Relaxed surfaces of CaMnRuGe2 (I-4m2)

Miller indices refer to the conventional cell with roughly a = 4.1 Å, c = 10.8 Å. A slab's termination, or an adsorbate's site, needn't be the most stable one. Unless it was free, the lattice is the bulk crystal's, which may come from another functional.

A (001) slab (4 Ca, 8 Ge, 4 Mn and 4 Ru atoms, net moment 11.3 μB), relaxed in r2SCAN:
20
Lattice="5.7184 0 0 0 5.7184 0 0 0 25.9763" pbc="T T F"
Ca 0 0 7.888
Ge 2.859 0 8.827
Ge 0 2.859 8.827
Mn 1.498 1.498 10.248
Mn 4.221 4.221 10.248
Ru 4.247 1.472 10.262
Ru 1.472 4.247 10.262
Ge 0 0 11.562
Ge 2.859 2.859 11.762
Ca 2.859 0 12.988
Ca 0 2.859 12.988
Ge 0 0 14.214
Ge 2.859 2.859 14.414
Ru 1.387 1.387 15.714
Mn 4.357 1.361 15.729
Ru 4.331 4.331 15.714
Mn 1.361 4.357 15.729
Ge 2.859 0 17.149
Ge 0 2.859 17.149
Ca 2.859 2.859 18.089

A (001) slab (2 Ca, 4 Ge, 2 Mn and 2 Ru atoms, net moment 6.5 μB), relaxed in r2SCAN with the first 5 atoms held:
10
Lattice="4.0435 0 0 0 4.0435 0 0 0 24.6585" pbc="T T F"
Ru 2.022 0 10.249
Mn 0 2.022 10.249
Ge 0 0 11.67
Ca 2.022 2.022 12.988
Ge 0 0 14.306
Ca 0 0 7.77
Ge 2.022 2.022 8.731
Mn 2.022 0 15.717
Ru 0 2.022 15.733
Ge 2.022 2.022 17.083

A (103) slab (4 Ca, 8 Ge, 4 Mn and 4 Ru atoms, net moment 13.5 μB), relaxed in r2SCAN with the first 10 atoms held:
20
Lattice="4.0435 0 0 -2.0218 8.173 0 0 0 24.5059" pbc="T T F"
Mn 0 7.008 10.22
Ge 0 4.555 10.521
Ca 2.022 2.171 10.898
Ge 2.022 7.961 11.275
Ru 2.022 5.508 11.575
Mn 0 4.007 12.931
Ge 0 1.554 13.231
Ca 0 7.344 13.608
Ge 2.022 4.96 13.985
Ru 2.022 2.507 14.286
Mn 2.022 1.785 7.708
Ge 0 7.519 7.788
Ca 2.022 5.257 8.248
Ge 0 2.866 8.517
Ru 0 0.35 8.869
Mn 0 0.972 15.629
Ge 2.022 6.601 16.109
Ca 0 4.282 16.282
Ge 2.022 2.01 16.702
Ru 0 7.763 16.681

A (105) slab (6 Ca, 12 Ge, 6 Mn and 6 Ru atoms, net moment 20 μB), relaxed in r2SCAN with the first 12 atoms held:
30
Lattice="4.0435 0 0 -2.0218 11.4977 0 0 0 26.384" pbc="T T F"
Ge 0 1.982 11.168
Ca 2.022 4.388 11.363
Ge 0 6.793 11.558
Mn 0 9.248 11.845
Ru 2.022 7.47 12.808
Ge 2.022 9.925 13.094
Ca 2.022 0.833 13.29
Ge 0 3.238 13.485
Mn 0 5.693 13.771
Ru 2.022 3.915 14.735
Ge 2.022 6.37 15.021
Ca 0 8.775 15.216
Ca 0 0.121 7.717
Ge 2.022 2.327 7.677
Mn 2.022 4.721 8.177
Ru 0 3.059 8.955
Ge 0 5.591 9.209
Ca 2.022 7.952 9.526
Ge 0 10.258 9.53
Mn 2.022 1.235 9.954
Ru 2.022 11.013 10.868
Ge 2.022 11.243 15.345
Mn 0 2.186 15.735
Ru 2.022 0.44 16.577
Ge 2.022 2.859 17.006
Ca 0 5.196 17.108
Ge 2.022 7.497 17.486
Mn 2.022 10.089 17.525
Ru 0 8.547 18.304
Ge 0 10.92 18.724

A (104) slab (10 Ca, 20 Ge, 10 Mn and 10 Ru atoms, net moment 33.8 μB), relaxed in r2SCAN with the first 15 atoms held:
50
Lattice="4.0435 0 0 0 19.5356 0 0 0 26.4445" pbc="T T F"
Ge 0 16.652 12.045
Ru 0 9.355 12.088
Ge 0 11.826 12.131
Ca 2.022 14.239 12.088
Mn 0 19.122 12.088
Ca 0 2.797 13.222
Ge 2.022 5.21 13.179
Mn 2.022 7.681 13.222
Ru 2.022 17.449 13.222
Ge 2.022 0.384 13.265
Ge 0 13.304 14.313
Ru 0 6.007 14.356
Ge 0 8.478 14.399
Ca 2.022 10.891 14.356
Mn 0 15.775 14.356
Ge 0 3.726 7.506
Ca 2.022 1.534 7.748
Mn 0 6.154 7.775
Ge 2.022 11.832 8.625
Ru 2.022 4.577 8.708
Ge 2.022 7.128 8.707
Ca 0 9.532 8.761
Mn 2.022 14.262 8.876
Ge 0 0.35 9.678
Ru 0 12.685 9.823
Ge 0 15.222 9.825
Mn 0 2.853 9.874
Ca 2.022 17.597 9.906
Ru 2.022 1.23 10.944
Ge 2.022 8.525 10.912
Ge 2.022 3.704 11.016
Ca 0 6.132 10.983
Mn 2.022 11 10.977
Ge 2.022 1.908 15.376
Mn 2.022 4.376 15.522
Ru 2.022 14.129 15.471
Ca 0 18.977 15.507
Ge 2.022 16.608 15.556
Ru 0 2.72 16.538
Ca 2.022 7.488 16.586
Mn 0 12.424 16.61
Ge 0 5.167 16.72
Ge 0 9.838 16.719
Ru 2.022 10.918 17.451
Mn 2.022 0.987 17.665
Ca 0 15.632 17.731
Ge 2.022 13.318 17.805
Ge 2.022 17.94 17.917
Ru 0 19.074 18.601
Ge 0 1.94 18.779
